Relaxed structures from a DFT study of interstitial Na at the quadruple Shockley stacking fault (4,4) on (0001) in SiC (P63mc); 4H polytype

They can include metastable forms, forms that only their symmetry keeps from distorting, and reference structures, such as a clean host or a free molecule. Many lattices were held, and may come from another functional. Learned potentials proposed many of the starting structures, and made any amorphous part.

A periodic cell with the fault and a point defect at one site (144 C, 1 Na and 144 Si atoms, charge +1), relaxed in r2SCAN:
289
Lattice="9.2277 -5.3276 0 0 10.6552 0 0 0 30.1986" pbc="T T T"
Si 4.615 -2.665 0.012
Si 7.69 -2.664 0.012
Si 0.001 -0.001 0.012
Si 3.077 -0.001 0.012
Si 6.153 -0.001 0.013
Si 1.539 2.663 0.012
Si 4.615 2.663 0.012
Si 7.69 2.663 0.012
Si 0.001 5.327 0.012
Si 3.077 5.327 0.013
Si 6.152 5.327 0.012
Si 1.539 7.99 0.012
C 4.614 -2.664 1.901
C 7.69 -2.664 1.9
C 0.001 -0.001 1.9
C 3.077 -0.001 1.901
C 6.152 -0.001 1.901
C 1.539 2.663 1.901
C 4.614 2.663 1.901
C 7.69 2.663 1.901
C 0.001 5.327 1.901
C 3.076 5.327 1.901
C 6.152 5.327 1.9
C 1.538 7.991 1.901
Si 6.152 -3.552 2.523
Si 1.538 -0.889 2.523
Si 4.614 -0.889 2.524
Si 7.69 -0.889 2.524
Si 0 1.775 2.523
Si 3.076 1.775 2.524
Si 6.152 1.775 2.524
Si 1.539 4.439 2.524
Si 4.614 4.439 2.524
Si 7.69 4.439 2.523
Si 0.001 7.103 2.523
Si 3.076 7.103 2.524
C 6.152 -3.552 4.408
C 1.538 -0.888 4.407
C 4.614 -0.888 4.408
C 7.69 -0.889 4.408
C 0 1.775 4.407
C 3.076 1.775 4.408
C 6.152 1.775 4.408
C 1.538 4.439 4.408
C 4.614 4.439 4.408
C 7.69 4.439 4.407
C 0 7.103 4.408
C 3.076 7.103 4.408
Si 7.69 -4.44 5.036
Si 3.076 -1.776 5.035
Si 6.152 -1.777 5.036
Si 1.538 0.887 5.036
Si 4.614 0.888 5.036
Si 7.69 0.887 5.036
Si 0 3.551 5.035
Si 3.076 3.551 5.036
Si 6.153 3.551 5.035
Si 1.538 6.215 5.036
Si 4.614 6.215 5.036
Si 0 8.879 5.036
C 7.69 -4.44 6.928
C 3.075 -1.776 6.928
C 6.152 -1.777 6.928
C 1.538 0.887 6.928
C 4.614 0.888 6.928
C 7.69 0.887 6.928
C 0 3.55 6.928
C 3.076 3.551 6.928
C 6.153 3.552 6.928
C 1.538 6.215 6.928
C 4.614 6.215 6.928
C 0 8.879 6.928
Si 6.152 -3.552 7.547
Si 1.538 -0.888 7.548
Si 4.613 -0.888 7.546
Si 7.69 -0.889 7.546
Si 0 1.775 7.548
Si 3.076 1.775 7.547
Si 6.152 1.776 7.546
Si 1.538 4.439 7.546
Si 4.614 4.439 7.546
Si 7.69 4.439 7.548
Si 0 7.103 7.547
Si 3.076 7.103 7.546
C 6.152 -3.552 9.436
C 1.537 -0.888 9.438
C 4.613 -0.888 9.434
C 7.69 -0.889 9.434
C 0 1.775 9.438
C 3.076 1.775 9.436
C 6.152 1.776 9.434
C 1.538 4.439 9.434
C 4.615 4.439 9.434
C 7.69 4.439 9.438
C 0 7.103 9.436
C 3.076 7.104 9.434
Si 4.614 -2.664 10.053
Si 7.69 -2.664 10.056
Si 0 -0.001 10.059
Si 3.076 0 10.056
Si 6.152 0 10.05
Si 1.538 2.663 10.056
Si 4.614 2.663 10.053
Si 7.69 2.663 10.056
Si 0 5.327 10.053
Si 3.076 5.327 10.05
Si 6.152 5.327 10.056
Si 1.538 7.991 10.056
C 4.615 -2.665 11.943
C 7.69 -2.664 11.948
C 3.077 -0.001 11.949
C 6.152 0 11.939
C 1.538 2.664 11.948
C 4.614 2.663 11.944
C 7.69 2.663 11.949
C 0 5.328 11.944
C 3.076 5.327 11.939
C 6.152 5.327 11.948
C 1.539 7.991 11.948
C 0 -0.001 11.956
Si 7.688 -4.439 12.568
Si 3.079 -1.778 12.563
Si 6.151 -1.773 12.558
Si 1.541 0.889 12.568
Si 4.618 0.887 12.558
Si 7.688 0.885 12.558
Si 6.15 3.55 12.563
Si 0 3.554 12.563
Si 3.077 3.554 12.558
Si 1.541 6.212 12.558
Si 4.611 6.214 12.558
Si 0 8.876 12.568
C 1.543 6.207 14.45
C 7.683 -4.436 14.468
C 3.081 -1.779 14.454
C 6.148 -1.769 14.45
C 1.545 0.891 14.468
C 4.623 0.887 14.45
C 7.685 0.88 14.45
C 6.148 3.549 14.454
C 0.001 3.556 14.454
C 3.081 3.559 14.45
C 4.605 6.214 14.45
C 0 8.871 14.468
Si 6.128 -3.539 15.051
Si 1.548 -0.894 15.077
Si 4.612 -0.884 15.083
Si 7.687 -0.893 15.083
Si 0 1.787 15.077
Si 3.1 1.789 15.052
Si 6.157 1.775 15.083
Si 1.541 4.435 15.083
Si 4.617 4.443 15.083
Si 7.68 4.433 15.077
Si 0.001 7.075 15.051
Si 3.071 7.102 15.083
C 6.054 -3.496 16.948
C 3.175 1.832 16.949
C 0.001 6.989 16.948
C 1.559 -0.9 16.97
C 4.606 -0.871 16.985
C 7.68 -0.905 16.985
C 0.001 1.798 16.97
C 6.172 1.774 16.985
C 1.55 4.423 16.985
C 7.671 4.427 16.97
C 4.623 4.456 16.985
C 3.057 7.101 16.985
Si 7.513 -4.338 17.537
Si 1.716 0.989 17.538
Si 0.001 8.674 17.537
Si 3.082 -1.78 17.619
Si 6.13 -1.745 17.621
Si 4.653 0.891 17.621
Si 7.674 0.852 17.621
Si 6.147 3.548 17.618
Si 0.001 3.558 17.619
Si 3.099 3.583 17.621
Si 1.555 6.179 17.621
Si 4.576 6.218 17.621
Na 0 10.654 18.264
C 7.663 -4.425 19.531
C 3.076 -1.776 19.508
C 6.147 -1.773 19.506
C 1.566 0.903 19.531
C 4.621 0.89 19.506
C 7.69 0.88 19.506
C 0.001 3.55 19.508
C 3.083 3.555 19.506
C 6.154 3.552 19.508
C 1.539 6.208 19.506
C 4.608 6.218 19.506
C 0.001 8.847 19.531
Si 4.612 -2.663 20.144
Si 6.153 -0.001 20.145
Si 4.618 2.665 20.144
Si 0.001 5.324 20.144
Si 3.077 5.327 20.145
Si 7.684 -2.652 20.151
Si 3.091 -0.002 20.152
Si 1.545 2.676 20.152
Si 7.683 2.651 20.151
Si 6.139 5.326 20.151
Si 1.547 7.979 20.152
Si 0.001 -0.001 20.37
C 4.617 -2.666 22.028
C 7.692 -2.661 22.036
C 3.079 -0.003 22.037
C 6.153 -0.001 22.028
C 1.538 2.666 22.037
C 4.613 2.662 22.028
C 7.687 2.663 22.036
C 0.001 5.329 22.028
C 3.077 5.327 22.028
C 6.151 5.324 22.036
C 1.542 7.99 22.037
C 0.001 -0.001 22.154
Si 6.152 -3.552 22.666
Si 1.565 -0.904 22.702
Si 4.619 -0.892 22.666
Si 7.691 -0.884 22.666
Si 0.001 1.805 22.702
Si 3.078 1.776 22.666
Si 6.148 1.773 22.666
Si 1.539 4.444 22.666
Si 4.611 4.436 22.666
Si 7.665 4.424 22.701
Si 0.001 7.102 22.666
Si 3.082 7.1 22.666
C 6.153 -3.553 24.546
C 4.617 -0.89 24.546
C 7.691 -0.886 24.546
C 3.076 1.775 24.546
C 6.15 1.774 24.546
C 1.538 4.441 24.546
C 4.613 4.437 24.546
C 0.001 7.103 24.546
C 3.079 7.102 24.546
C 1.546 -0.893 24.567
C 0.001 1.784 24.567
C 7.683 4.435 24.567
Si 7.688 -4.439 25.191
Si 3.084 -1.781 25.192
Si 6.154 -1.776 25.183
Si 1.542 0.889 25.191
Si 4.614 0.886 25.183
Si 7.69 0.888 25.183
Si 6.145 3.547 25.192
Si 0.001 3.56 25.192
Si 3.075 3.552 25.183
Si 1.54 6.216 25.183
Si 4.615 6.213 25.183
Si 0.001 8.875 25.191
C 7.69 -4.44 27.074
C 3.08 -1.778 27.074
C 6.154 -1.777 27.069
C 1.539 0.887 27.074
C 4.614 0.886 27.069
C 7.69 0.888 27.069
C 6.15 3.549 27.074
C 0.001 3.554 27.074
C 3.076 3.551 27.069
C 1.539 6.216 27.069
C 4.615 6.214 27.069
C 0.001 8.878 27.074
Si 6.152 -3.552 27.698
Si 1.54 -0.889 27.699
Si 4.616 -0.889 27.699
Si 7.69 -0.887 27.699
Si 0.001 1.777 27.699
Si 3.077 1.775 27.698
Si 6.152 1.774 27.699
Si 1.539 4.44 27.699
Si 4.613 4.439 27.699
Si 7.689 4.438 27.699
Si 0.001 7.102 27.698
Si 3.078 7.101 27.699
C 6.152 -3.552 29.578
C 1.539 -0.889 29.579
C 4.615 -0.889 29.579
C 7.69 -0.888 29.579
C 0.001 1.775 29.579
C 3.077 1.775 29.579
C 6.152 1.774 29.579
C 1.539 4.439 29.579
C 4.614 4.439 29.579
C 7.69 4.439 29.579
C 0.001 7.102 29.578
C 3.077 7.102 29.579

A periodic cell with the fault and a point defect at one site (144 C, 1 Na and 144 Si atoms, charge +1), relaxed in r2SCAN:
289
Lattice="9.2277 -5.3276 0 0 10.6552 0 0 0 30.1986" pbc="T T T"
Si 7.689 -2.663 0.018
Si 0.001 -0.001 0.018
Si 3.077 -0.002 0.019
Si 6.153 -0.001 0.018
Si 1.538 2.664 0.019
Si 4.616 2.664 0.019
Si 7.692 2.664 0.018
Si -0.001 5.328 0.019
Si 3.077 5.327 0.018
Si 6.154 5.328 0.018
Si 1.539 7.989 0.018
Si 4.615 7.989 0.018
C 4.615 -2.665 1.905
C 7.69 -2.664 1.905
C 0.001 0 1.904
C 3.077 -0.001 1.905
C 6.153 0 1.904
C 1.539 2.663 1.905
C 4.615 2.663 1.905
C 7.691 2.664 1.905
C 0 5.327 1.905
C 3.077 5.327 1.904
C 6.154 5.327 1.905
C 1.539 7.99 1.905
Si 6.153 -3.552 2.53
Si 1.539 -0.889 2.529
Si 4.615 -0.889 2.529
Si 7.69 -0.888 2.53
Si 0.001 1.775 2.529
Si 3.077 1.775 2.53
Si 6.153 1.776 2.529
Si 1.539 4.439 2.529
Si 4.615 4.439 2.529
Si 7.691 4.439 2.53
Si 0.001 7.103 2.53
Si 3.077 7.102 2.53
C 6.153 -3.552 4.412
C 1.539 -0.888 4.411
C 4.615 -0.888 4.411
C 7.69 -0.888 4.412
C 0.001 1.775 4.411
C 3.077 1.775 4.411
C 6.153 1.776 4.411
C 1.539 4.439 4.411
C 4.615 4.439 4.411
C 7.691 4.439 4.412
C 0.001 7.103 4.412
C 3.077 7.103 4.412
Si 7.691 -4.44 5.042
Si 3.077 -1.776 5.042
Si 6.152 -1.776 5.042
Si 1.539 0.888 5.041
Si 4.615 0.888 5.041
Si 7.69 0.888 5.041
Si 0.001 3.551 5.042
Si 3.077 3.551 5.041
Si 6.153 3.551 5.042
Si 1.539 6.215 5.042
Si 4.615 6.215 5.042
Si 0.001 8.879 5.042
C 7.691 -4.44 6.932
C 3.077 -1.776 6.932
C 6.152 -1.776 6.932
C 1.539 0.888 6.932
C 4.614 0.888 6.932
C 7.69 0.888 6.932
C 0.001 3.551 6.932
C 3.077 3.551 6.932
C 6.152 3.551 6.932
C 1.539 6.215 6.932
C 4.615 6.215 6.932
C 0.001 8.879 6.932
Si 6.152 -3.552 7.552
Si 1.539 -0.888 7.553
Si 4.614 -0.888 7.553
Si 7.69 -0.888 7.552
Si 0.001 1.776 7.553
Si 3.076 1.775 7.553
Si 6.152 1.776 7.553
Si 1.539 4.439 7.553
Si 4.614 4.439 7.553
Si 7.691 4.439 7.552
Si 0.001 7.103 7.552
Si 3.076 7.103 7.552
C 6.152 -3.552 9.439
C 1.539 -0.888 9.44
C 4.614 -0.888 9.44
C 7.69 -0.888 9.439
C 0.001 1.776 9.44
C 3.076 1.775 9.44
C 6.152 1.776 9.44
C 1.538 4.439 9.44
C 4.614 4.439 9.44
C 7.691 4.44 9.439
C 0.001 7.103 9.439
C 3.076 7.103 9.439
Si 4.614 -2.664 10.06
Si 7.69 -2.664 10.06
Si 0.001 0 10.061
Si 3.076 0 10.062
Si 6.152 0 10.061
Si 1.538 2.663 10.062
Si 4.614 2.663 10.062
Si 7.691 2.664 10.06
Si 0 5.327 10.06
Si 3.076 5.327 10.061
Si 6.153 5.327 10.06
Si 1.539 7.991 10.06
C 7.69 -2.664 11.949
C 7.691 2.664 11.949
C 0 5.327 11.949
C 6.153 5.327 11.949
C 1.539 7.99 11.949
C 4.614 7.99 11.949
C 0.001 0 11.951
C 3.077 -0.001 11.952
C 6.152 0 11.951
C 1.538 2.663 11.952
C 4.615 2.663 11.952
C 3.077 5.327 11.951
Si 7.69 -4.439 12.568
Si 6.152 -1.777 12.567
Si 1.539 0.887 12.57
Si 4.615 0.887 12.57
Si 7.691 0.888 12.567
Si 0 3.552 12.568
Si 3.077 3.551 12.57
Si 6.154 3.552 12.568
Si 1.538 6.214 12.568
Si 4.615 6.214 12.568
Si 0.002 8.878 12.568
Si 3.077 8.877 12.568
C 7.691 -4.439 14.458
C 6.151 -1.778 14.458
C 9.225 -1.775 14.46
C 1.539 0.887 14.463
C 4.615 0.887 14.463
C 7.69 0.889 14.458
C 3.077 3.551 14.463
C 6.156 3.553 14.46
C 1.537 6.213 14.458
C 4.617 6.213 14.458
C 0.003 8.877 14.458
C 3.077 8.875 14.46
Si 6.153 -3.553 15.084
Si 4.614 -0.891 15.08
Si 7.684 -0.885 15.077
Si -0.001 1.776 15.08
Si 3.077 1.775 15.086
Si 6.154 1.776 15.08
Si 1.536 4.439 15.08
Si 4.617 4.439 15.08
Si 7.697 4.443 15.077
Si 0.001 7.102 15.084
Si 3.077 7.094 15.077
Si 1.539 9.764 15.08
C 9.226 -3.547 16.979
C 4.61 -0.895 16.979
C 7.673 -0.88 16.972
C 3.076 1.774 16.985
C 6.155 1.781 16.979
C 1.531 4.437 16.979
C 4.622 4.437 16.98
C 7.707 4.448 16.973
C 0.001 7.102 16.984
C 3.077 7.082 16.972
C 6.153 7.102 16.984
C 1.543 9.76 16.979
Si 7.693 -4.435 17.602
Si 6.146 -1.779 17.602
Si 9.205 -1.764 17.565
Si 1.534 0.884 17.59
Si 4.619 0.884 17.59
Si 7.688 0.893 17.602
Si 3.077 3.556 17.591
Si 6.176 3.564 17.566
Si 1.534 6.209 17.602
Si 4.619 6.209 17.602
Si 0.007 8.877 17.602
Si 3.077 8.851 17.565
C 7.698 -4.425 19.498
C 6.134 -1.778 19.498
C 9.13 -1.721 19.459
C 1.517 0.874 19.478
C 4.635 0.874 19.479
C 7.682 0.903 19.498
C 3.076 3.575 19.479
C 6.25 3.606 19.459
C 1.528 6.199 19.498
C 4.625 6.198 19.498
C 3.076 8.764 19.459
C 0.019 8.877 19.498
Si 7.652 -2.662 20.134
Si 3.077 -0.209 20.053
Si 6.158 -0.005 20.132
Si 9.206 0.03 20.134
Si 7.729 2.666 20.134
Si 1.36 2.766 20.053
Si 4.792 2.765 20.054
Si 3.076 5.333 20.132
Si 9.222 5.323 20.132
Si 6.175 5.358 20.135
Si 1.522 7.955 20.134
Si 4.631 7.954 20.135
Na 3.074 1.772 20.775
C 7.684 -2.662 22.02
C 0.002 0 22.023
C 3.076 -0.032 22.046
C 6.151 0 22.023
C 9.222 0.003 22.02
C 1.512 2.678 22.046
C 4.64 2.678 22.046
C 7.696 2.666 22.02
C 3.076 5.325 22.023
C 6.158 5.33 22.02
C 1.538 7.983 22.02
C 4.615 7.983 22.02
Si 6.152 -3.553 22.658
Si 9.214 -3.554 22.666
Si 4.622 -0.901 22.665
Si 7.687 -0.888 22.658
Si 6.167 1.774 22.665
Si 7.693 4.44 22.658
Si 1.532 4.451 22.666
Si 4.621 4.451 22.665
Si 0 7.102 22.658
Si 3.076 7.099 22.658
Si 1.531 9.754 22.665
Si 3.077 1.775 22.882
C 6.152 -3.552 24.54
C 9.226 -3.555 24.55
C 4.618 -0.889 24.55
C 7.692 -0.889 24.541
C 6.154 1.773 24.55
C 1.54 4.442 24.55
C 4.613 4.442 24.55
C 7.689 4.438 24.541
C 0.001 7.103 24.54
C 3.076 7.105 24.541
C 1.536 9.766 24.55
C 3.077 1.775 24.665
Si 6.157 -1.779 25.184
Si 1.513 0.872 25.219
Si 4.64 0.872 25.219
Si 7.695 0.885 25.184
Si 9.224 3.549 25.184
Si 0 3.552 25.185
Si 3.076 3.581 25.219
Si 6.153 3.551 25.185
Si 1.538 6.22 25.184
Si 4.615 6.22 25.184
Si 7.686 6.213 25.184
Si 3.077 8.878 25.185
C 3.077 -1.776 27.072
C 6.154 -1.778 27.07
C 1.532 0.883 27.091
C 4.622 0.883 27.091
C 7.692 0.887 27.07
C 9.227 3.55 27.07
C 0.002 3.551 27.072
C 3.077 3.559 27.091
C 6.152 3.551 27.072
C 1.538 6.217 27.07
C 4.615 6.217 27.07
C 7.689 6.214 27.07
Si 6.153 -3.552 27.701
Si 9.223 -3.551 27.708
Si 4.617 -0.894 27.708
Si 7.691 -0.889 27.701
Si 3.077 1.775 27.709
Si 6.158 1.776 27.708
Si 1.535 4.444 27.708
Si 4.618 4.444 27.708
Si 7.69 4.439 27.701
Si 0.001 7.103 27.701
Si 3.077 7.103 27.701
Si 1.537 9.761 27.708
C 6.153 -3.552 29.581
C 9.226 -3.551 29.584
C 4.615 -0.891 29.584
C 7.69 -0.888 29.581
C 3.077 1.775 29.585
C 6.155 1.776 29.584
C 1.537 4.44 29.584
C 4.617 4.44 29.584
C 7.691 4.439 29.581
C 0.001 7.103 29.581
C 3.077 7.102 29.581
C 1.539 9.765 29.584

A periodic cell with the fault and a point defect at one site (144 C, 1 Na and 144 Si atoms, charge +1), relaxed in r2SCAN:
289
Lattice="9.2277 -5.3276 0 0 10.6552 0 0 0 30.1986" pbc="T T T"
C 7.591 -2.607 1.849
C 4.712 2.721 1.849
C 1.538 7.878 1.849
C 3.096 -0.011 1.87
C 6.143 0.018 1.886
C 9.217 -0.016 1.886
C 1.538 2.687 1.87
C 7.71 2.663 1.886
C 3.087 5.311 1.886
C 6.161 5.345 1.886
C 9.208 5.316 1.87
C 4.594 7.991 1.886
Si 9.051 -3.449 2.436
Si 3.253 1.878 2.437
Si 1.538 9.563 2.436
Si 4.619 -0.891 2.52
Si 7.667 -0.856 2.521
Si 9.212 1.74 2.521
Si 6.191 1.78 2.521
Si 1.538 4.446 2.52
Si 7.685 4.437 2.52
Si 4.637 4.472 2.521
Si 3.092 7.068 2.521
Si 6.113 7.108 2.521
Na 1.537 0.887 3.167
C 6.145 -3.547 4.406
C 9.2 -3.535 4.429
C 4.611 -0.886 4.41
C 7.683 -0.883 4.406
C 3.104 1.792 4.429
C 6.159 1.78 4.406
C 1.538 4.437 4.41
C 4.621 4.444 4.406
C 7.693 4.442 4.41
C 0 7.095 4.406
C 3.076 7.095 4.406
C 1.538 9.735 4.43
Si 6.148 -1.773 5.048
Si 7.69 0.888 5.049
Si 6.157 3.555 5.048
Si 1.538 6.211 5.048
Si 4.614 6.216 5.049
Si 9.219 -1.764 5.056
Si 4.628 0.891 5.056
Si 9.223 3.538 5.056
Si 3.085 3.563 5.056
Si 7.676 6.218 5.056
Si 3.081 8.866 5.056
Si 1.538 0.888 5.274
C 7.688 -4.44 6.946
C 3.077 -1.777 6.947
C 6.152 -1.775 6.938
C 4.616 0.888 6.946
C 7.69 0.888 6.938
C 0 3.554 6.946
C 3.077 3.554 6.946
C 6.152 3.552 6.938
C 9.227 3.551 6.947
C 1.538 6.216 6.938
C 4.614 6.216 6.938
C 1.538 0.888 7.062
Si 6.149 -3.55 7.574
Si 9.202 -3.536 7.61
Si 4.617 -0.889 7.577
Si 7.687 -0.885 7.574
Si 3.102 1.791 7.61
Si 6.155 1.778 7.574
Si 1.538 4.443 7.577
Si 4.617 4.442 7.574
Si 7.688 4.439 7.577
Si 0 7.1 7.574
Si 3.076 7.1 7.574
Si 1.538 9.738 7.61
C 6.15 -3.55 9.455
C 9.221 -3.547 9.476
C 4.614 -0.888 9.456
C 7.688 -0.887 9.455
C 3.083 1.78 9.476
C 6.154 1.778 9.455
C 1.538 4.44 9.456
C 4.616 4.441 9.455
C 7.69 4.44 9.456
C 0.001 7.102 9.455
C 3.076 7.102 9.455
C 1.538 9.759 9.476
Si 4.613 -2.664 10.087
Si 7.683 -2.659 10.096
Si 3.08 -0.001 10.096
Si 6.152 0.002 10.087
Si 1.538 2.668 10.096
Si 4.621 2.668 10.096
Si 7.692 2.664 10.087
Si -0.001 5.327 10.087
Si 3.077 5.327 10.087
Si 6.152 5.329 10.087
Si 9.225 5.326 10.096
Si 1.538 7.983 10.096
C 4.613 -2.664 11.968
C 7.687 -2.662 11.973
C 0 0 11.973
C 3.077 0 11.973
C 6.152 0.001 11.968
C 1.538 2.665 11.973
C 4.617 2.666 11.973
C 7.691 2.664 11.968
C 0 5.327 11.968
C 3.077 5.327 11.968
C 6.153 5.329 11.968
C 1.538 7.988 11.973
Si 7.689 -4.439 12.6
Si 3.076 -1.777 12.6
Si 6.15 -1.774 12.599
Si 1.538 0.888 12.6
Si 4.615 0.889 12.6
Si 7.69 0.888 12.597
Si -0.001 3.553 12.6
Si 3.077 3.553 12.6
Si 6.155 3.553 12.599
Si 1.538 6.213 12.599
Si 4.614 6.216 12.597
Si 0 8.878 12.6
C 7.69 -4.439 14.48
C 3.076 -1.776 14.48
C 6.151 -1.775 14.48
C 1.538 0.888 14.48
C 4.615 0.888 14.48
C 7.69 0.888 14.478
C 0 3.552 14.48
C 3.077 3.552 14.48
C 6.153 3.553 14.48
C 1.538 6.214 14.48
C 4.614 6.216 14.478
C 0 8.879 14.48
Si 6.152 -3.551 15.111
Si 1.538 -0.888 15.111
Si 4.614 -0.888 15.112
Si 7.69 -0.888 15.111
Si 0 1.776 15.111
Si 3.076 1.776 15.111
Si 6.153 1.776 15.111
Si 1.538 4.439 15.112
Si 4.615 4.44 15.111
Si 7.691 4.44 15.112
Si 0 7.103 15.111
Si 3.076 7.103 15.111
C 6.152 -3.551 16.999
C 1.538 -0.888 17
C 4.614 -0.888 17
C 7.69 -0.888 16.999
C 0 1.776 17
C 3.076 1.776 17
C 6.152 1.776 16.999
C 1.538 4.44 17
C 4.614 4.44 16.999
C 7.69 4.44 17
C 0 7.103 16.999
C 3.076 7.103 16.999
Si 7.69 -4.439 17.623
Si 3.076 -1.776 17.623
Si 6.152 -1.776 17.623
Si 1.538 0.888 17.623
Si 4.614 0.888 17.623
Si 7.69 0.888 17.623
Si 0 3.552 17.623
Si 3.076 3.552 17.623
Si 6.152 3.552 17.623
Si 1.538 6.216 17.623
Si 4.614 6.216 17.623
Si 0 8.879 17.623
C 7.69 -4.439 19.508
C 3.076 -1.776 19.508
C 6.152 -1.776 19.508
C 1.538 0.888 19.508
C 4.614 0.888 19.508
C 7.69 0.888 19.508
C 0 3.552 19.508
C 3.076 3.552 19.508
C 6.152 3.552 19.508
C 1.538 6.216 19.508
C 4.614 6.216 19.508
C 0 8.88 19.508
Si 4.614 -2.663 20.131
Si 7.69 -2.664 20.131
Si 0 0 20.131
Si 3.076 0 20.131
Si 6.152 0 20.131
Si 1.538 2.664 20.131
Si 4.614 2.664 20.131
Si 7.69 2.664 20.131
Si 0 5.328 20.131
Si 3.076 5.328 20.131
Si 6.152 5.328 20.131
Si 1.538 7.992 20.131
C 4.614 -2.663 22.018
C 7.691 -2.664 22.018
C 0 0 22.019
C 3.076 0 22.019
C 6.152 0 22.018
C 1.538 2.664 22.019
C 4.613 2.664 22.018
C 7.69 2.664 22.018
C 0 5.328 22.018
C 3.076 5.328 22.018
C 6.152 5.328 22.018
C 1.538 7.992 22.018
Si 6.152 -3.551 22.638
Si 1.538 -0.887 22.64
Si 4.614 -0.887 22.639
Si 7.69 -0.888 22.638
Si 0.001 1.776 22.64
Si 3.076 1.776 22.64
Si 6.152 1.776 22.638
Si 1.538 4.44 22.639
Si 4.614 4.44 22.638
Si 7.69 4.44 22.639
Si 0 7.104 22.638
Si 3.076 7.104 22.638
C 6.153 -3.552 24.527
C 1.538 -0.887 24.53
C 4.614 -0.887 24.528
C 7.69 -0.888 24.527
C 0.001 1.776 24.53
C 3.075 1.776 24.53
C 6.151 1.776 24.527
C 1.538 4.44 24.528
C 4.614 4.44 24.527
C 7.69 4.44 24.528
C 0 7.104 24.527
C 3.076 7.105 24.527
Si 6.152 -1.776 25.149
Si 7.69 0.888 25.147
Si 6.152 3.552 25.149
Si 1.538 6.216 25.149
Si 4.614 6.216 25.147
Si 7.69 -4.439 25.152
Si 3.076 -1.775 25.152
Si 1.538 0.888 25.156
Si 4.614 0.888 25.152
Si 0 3.552 25.152
Si 3.076 3.552 25.152
Si 0 8.88 25.152
C 7.689 -4.44 27.049
C 3.077 -1.776 27.049
C 6.153 -1.776 27.045
C 4.615 0.888 27.049
C 7.69 0.888 27.04
C 0 3.553 27.049
C 3.076 3.553 27.049
C 6.151 3.552 27.045
C 1.538 6.217 27.045
C 4.614 6.216 27.04
C 0 8.879 27.05
C 1.538 0.888 27.057
Si 9.225 -3.55 27.667
Si 4.617 -0.889 27.662
Si 7.689 -0.884 27.657
Si 3.078 1.778 27.667
Si 6.155 1.776 27.657
Si 9.226 1.773 27.657
Si 1.538 4.443 27.662
Si 4.615 4.443 27.657
Si 7.687 4.438 27.662
Si 3.078 7.101 27.657
Si 6.148 7.103 27.657
Si 1.538 9.765 27.667
C 7.686 -0.88 29.549
C 6.161 1.776 29.549
C 9.223 1.768 29.549
C 4.618 4.448 29.549
C 3.081 7.096 29.549
C 6.143 7.103 29.549
C 9.221 -3.547 29.566
C 4.618 -0.89 29.553
C 3.083 1.78 29.566
C 1.538 4.445 29.553
C 7.686 4.437 29.553
C 1.538 9.76 29.566
Si 7.666 -2.65 30.15
Si 3.086 -0.005 30.176
Si 6.149 0.005 30.182
Si 9.225 -0.004 30.182
Si 1.538 2.676 30.176
Si 4.638 2.678 30.15
Si 7.695 2.664 30.182
Si 3.079 5.323 30.182
Si 6.155 5.332 30.182
Si 9.218 5.322 30.176
Si 1.538 7.964 30.15
Si 4.609 7.991 30.182
